Relaxed point defects in BaHf2Al20 (Fd-3m)

Each is one defect in a periodic cell, named by the atoms that it adds and removes. Nearby atoms may have rearranged, and its site needn't be the most stable one. Unless it was free, the lattice is the bulk crystal's, which may come from another functional.

One interstitial H atom (Al40Ba2HHf4), relaxed in r2SCAN with the lattice free:
47
Lattice="-7.5376 0.0125 -7.4769 0.024 -7.4884 -7.4884 0 -7.4893 7.4893" pbc="T T T"
Al -6.643 -8.607 -12.139
Al -6.654 -6.585 -10.1
Al -7.303 -9.353 -9.358
Al -6.643 -12.134 -8.611
Al -2.983 -6.341 -8.495
Al -4.924 -8.375 -8.379
Al -6.376 -2.883 -8.372
Al -5.633 -5.628 -7.695
H -1.987 -7.434 -7.439
Al -6.654 -10.096 -6.59
Al -2.983 -8.491 -6.346
Ba -5.633 -13.1 -5.615
Al -5.633 -7.691 -5.632
Al -3.525 -5.589 -5.593
Al -5.634 -3.524 -5.606
Al -2.865 -2.847 -4.852
Al -2.604 -12.112 -4.627
Al -4.68 -10.112 -4.58
Al -1.122 -6.571 -4.596
Al -1.853 -9.353 -3.983
Hf -3.749 -7.484 -3.753
Al -3.782 -0.047 -3.782
Al -7.501 -11.196 -3.711
Hf -7.53 -3.736 -3.741
Al -5.634 -5.602 -3.529
Al -6.376 -8.367 -2.888
Al -2.865 -4.847 -2.852
Al -4.911 -2.848 -2.852
Al -4.68 -12.065 -2.627
Al -1.853 -11.468 -1.868
Al -3.961 -9.349 -1.864
Al -1.869 -7.268 -1.877
Ba -1.867 -1.828 -1.833
Al -4.597 -6.587 -1.129
Al -0.867 -4.869 -0.89
Al -7.075 -7.656 -0.171
Al -3.782 -3.778 -0.052
Hf -3.749 -11.238 0.001
Hf 0.006 -7.491 -0.006
Al -1.869 -9.362 0.217
Al -1.122 -12.081 0.914
Al -4.597 -8.614 0.898
Al -2.617 -6.604 0.881
Al -0.867 -2.874 1.13
Al -0.216 -5.618 1.866
Al -0.867 -8.375 2.616
Al -0.867 -6.355 4.611
